Relaxed structures: Sr2LuWO6

In Sr2LuWO6, every Sr atom was replaced by Ca or Ba. Each began in the structure of Sr2LuWO6, and the atoms and the lattice relaxed within its symmetry.

Sr2LuWO6 (C2/m), relaxed in MS-B86bl (VASP):
{"group": "C2/m", "cell": {"a": 10.047, "b": 5.835, "c": 5.858, "beta": 125.31}, "sites": [["Lu", "2a", 0, 0, 0], ["O", "4i", 0.2354, 0.5, 0.8042], ["O", "8j", 0.0369, 0.2618, 0.3012], ["Sr", "4i", 0.2486, 0, 0.7407], ["W", "2d", 0, 0.5, 0.5]]}

Sr2LuWO6 (C2/m), relaxed in r2SCAN+D3(BJ)-ATM (our DFT code):
{"group": "C2/m", "cell": {"a": 9.917, "b": 5.75, "c": 5.801, "beta": 125.29}, "sites": [["Lu", "2a", 0, 0, 0], ["O", "4i", 0.2357, 0.5, 0.8075], ["O", "8j", 0.0389, 0.2611, 0.3032], ["Sr", "4i", 0.2482, 0, 0.7403], ["W", "2d", 0, 0.5, 0.5]]}

Sr2LuWO6 (C2/m), relaxed in HISS (our DFT code) (doubtful: the cells may be in different spin or electronic states, so their differences needn't come from the stated change):
{"group": "C2/m", "cell": {"a": 9.855, "b": 5.793, "c": 5.806, "beta": 125.58}, "sites": [["Lu", "2a", 0, 0, 0], ["O", "4i", 0.2305, 0.5, 0.8074], ["O", "8j", 0.0428, 0.26, 0.3063], ["Sr", "4i", 0.2479, 0, 0.7351], ["W", "2d", 0, 0.5, 0.5]]}

Sr2LuWO6 (C2/m), relaxed in AM05 (SIESTA):
{"group": "C2/m", "cell": {"a": 9.936, "b": 5.755, "c": 5.807, "beta": 125.23}, "sites": [["Lu", "2a", 0, 0, 0], ["O", "4i", 0.2361, 0.5, 0.8051], ["O", "8j", 0.0376, 0.2608, 0.3016], ["Sr", "4i", 0.248, 0, 0.7402], ["W", "2d", 0, 0.5, 0.5]]}

Ca2LuWO6 (C2/m), unstable to distortion according to a learned potential, relaxed in r2SCAN+D3(BJ)-ATM (our DFT code):
{"group": "C2/m", "cell": {"a": 9.622, "b": 5.695, "c": 5.639, "beta": 124.65}, "sites": [["Ca", "4i", 0.2474, 0, 0.7215], ["Lu", "2a", 0, 0, 0], ["O", "4i", 0.2319, 0.5, 0.8439], ["O", "8j", 0.0628, 0.2591, 0.3272], ["W", "2d", 0, 0.5, 0.5]]}

Ca2LuWO6 (C2/m), unstable to distortion according to a learned potential, relaxed in HSE06 (our DFT code) (doubtful: the cells may be in different spin or electronic states, so their differences needn't come from the stated change):
{"group": "C2/m", "cell": {"a": 9.625, "b": 5.758, "c": 5.643, "beta": 124.76}, "sites": [["Ca", "4i", 0.2479, 0, 0.7167], ["Lu", "2a", 0, 0, 0], ["O", "4i", 0.2273, 0.5, 0.8404], ["O", "8j", 0.0637, 0.2581, 0.3278], ["W", "2d", 0, 0.5, 0.5]]}

Ca2LuWO6 (C2/m), unstable to distortion according to a learned potential, relaxed in HISS (our DFT code):
{"group": "C2/m", "cell": {"a": 9.612, "b": 5.737, "c": 5.633, "beta": 124.87}, "sites": [["Ca", "4i", 0.2479, 0, 0.718], ["Lu", "2a", 0, 0, 0], ["O", "4i", 0.2274, 0.5, 0.8398], ["O", "8j", 0.0634, 0.2586, 0.3276], ["W", "2d", 0, 0.5, 0.5]]}

Ca2LuWO6 (C2/m), unstable to distortion according to a learned potential, relaxed in AM05 (SIESTA):
{"group": "C2/m", "cell": {"a": 9.644, "b": 5.695, "c": 5.652, "beta": 124.6}, "sites": [["Ca", "4i", 0.2473, 0, 0.7218], ["Lu", "2a", 0, 0, 0], ["O", "4i", 0.2326, 0.5, 0.8431], ["O", "8j", 0.0623, 0.2589, 0.3268], ["W", "2d", 0, 0.5, 0.5]]}

Ba2LuWO6 (started in C2/m), relaxed in PBEsol (our DFT code):
{"group": "Fm-3m", "cell": {"a": 8.278}, "sites": [["Ba", "8c", 0.25, 0.25, 0.25], ["Lu", "4a", 0, 0, 0], ["O", "24e", 0, 0, 0.2632], ["W", "4b", 0, 0, 0.5]]}

Ba2LuWO6 (started in C2/m), relaxed in MS-B86bl (VASP):
{"group": "Fm-3m", "cell": {"a": 8.383}, "sites": [["Ba", "8c", 0.25, 0.25, 0.25], ["Lu", "4a", 0, 0, 0], ["O", "24e", 0, 0, 0.2638], ["W", "4b", 0, 0, 0.5]]}

Ba2LuWO6 (started in C2/m), relaxed in r2SCAN+D3(BJ)-ATM (our DFT code):
{"group": "Fm-3m", "cell": {"a": 8.307}, "sites": [["Ba", "8c", 0.25, 0.25, 0.25], ["Lu", "4a", 0, 0, 0], ["O", "24e", 0, 0, 0.2635], ["W", "4b", 0, 0, 0.5]]}

Ba2LuWO6 (C2/m), relaxed in HSE06 (our DFT code):
{"group": "C2/m", "cell": {"a": 10.185, "b": 5.881, "c": 5.88, "beta": 125.26}, "sites": [["Ba", "4i", 0.25, 0, 0.75], ["Lu", "2a", 0, 0, 0], ["O", "4i", 0.2354, 0.5, 0.7353], ["O", "8j", 0.0001, 0.2646, 0.7354], ["W", "2d", 0, 0.5, 0.5]]}

Ba2LuWO6 (C2/m), relaxed in HISS (our DFT code) (doubtful: the cells may be in different spin or electronic states, so their differences needn't come from the stated change):
{"group": "C2/m", "cell": {"a": 10.154, "b": 5.862, "c": 5.863, "beta": 125.27}, "sites": [["Ba", "4i", 0.2499, 0.5, 0.25], ["Lu", "2a", 0, 0, 0], ["O", "4i", 0.2351, 0.5, 0.7352], ["O", "8j", 0.0001, 0.2651, 0.265], ["W", "2d", 0, 0.5, 0.5]]}

Ba2LuWO6 (started in C2/m), relaxed in AM05 (SIESTA):
{"group": "Immm", "cell": {"a": 5.873, "b": 5.874, "c": 8.307}, "sites": [["Ba", "4j", 0, 0.5, 0.25], ["Lu", "2a", 0, 0, 0], ["O", "4i", 0, 0, 0.2632], ["O", "8n", 0.2368, 0.2369, 0.5], ["W", "2c", 0, 0, 0.5]]}

Ca2LuWO6 (C2/m), held on the lattice of Sr2LuWO6, relaxed in r2SCAN (our DFT code):
{"group": "C2/m", "cell": {"a": 9.94, "b": 5.763, "c": 5.81, "beta": 125.27}, "sites": [["Ca", "4i", 0.2475, 0, 0.7198], ["Lu", "2a", 0, 0, 0], ["O", "4i", 0.2307, 0.5, 0.8359], ["O", "8j", 0.0596, 0.2604, 0.3256], ["W", "2d", 0, 0.5, 0.5]]}

Ca2LuWO6 (C2/m), held on the lattice of Sr2LuWO6, relaxed in PBEsol (our DFT code):
{"group": "C2/m", "cell": {"a": 9.884, "b": 5.739, "c": 5.784, "beta": 125.2}, "sites": [["Ca", "4i", 0.2476, 0, 0.7187], ["Lu", "2a", 0, 0, 0], ["O", "4i", 0.2314, 0.5, 0.838], ["O", "8j", 0.0605, 0.2602, 0.3265], ["W", "2d", 0, 0.5, 0.5]]}

Ca2LuWO6 (C2/m), held on the lattice of Sr2LuWO6, relaxed in r2SCAN+D3(BJ)-ATM (our DFT code):
{"group": "C2/m", "cell": {"a": 9.918, "b": 5.75, "c": 5.801, "beta": 125.29}, "sites": [["Ca", "4i", 0.2475, 0, 0.7201], ["Lu", "2a", 0, 0, 0], ["O", "4i", 0.2309, 0.5, 0.8368], ["O", "8j", 0.0599, 0.2603, 0.3258], ["W", "2d", 0, 0.5, 0.5]]}

Ca2LuWO6 (C2/m), held on the lattice of Sr2LuWO6, relaxed in HSE06 (our DFT code) (doubtful: the cells may be in different spin or electronic states, so their differences needn't come from the stated change):
{"group": "C2/m", "cell": {"a": 9.926, "b": 5.766, "c": 5.806, "beta": 125.17}, "sites": [["Ca", "4i", 0.2473, 0, 0.7129], ["Lu", "2a", 0, 0, 0], ["O", "4i", 0.225, 0.5, 0.8311], ["O", "8j", 0.0621, 0.2592, 0.3262], ["W", "2d", 0, 0.5, 0.5]]}

Ca2LuWO6 (C2/m), held on the lattice of Sr2LuWO6, relaxed in HISS (our DFT code):
{"group": "C2/m", "cell": {"a": 9.855, "b": 5.794, "c": 5.805, "beta": 125.58}, "sites": [["Ca", "4i", 0.2479, 0, 0.7149], ["Lu", "2a", 0, 0, 0], ["O", "4i", 0.2261, 0.5, 0.8322], ["O", "8j", 0.0611, 0.2598, 0.326], ["W", "2d", 0, 0.5, 0.5]]}

Ca2LuWO6 (C2/m), held on the lattice of Sr2LuWO6, relaxed in AM05 (SIESTA):
{"group": "C2/m", "cell": {"a": 9.936, "b": 5.755, "c": 5.807, "beta": 125.23}, "sites": [["Ca", "4i", 0.2474, 0, 0.7201], ["Lu", "2a", 0, 0, 0], ["O", "4i", 0.2318, 0.5, 0.8357], ["O", "8j", 0.0591, 0.2602, 0.3252], ["W", "2d", 0, 0.5, 0.5]]}
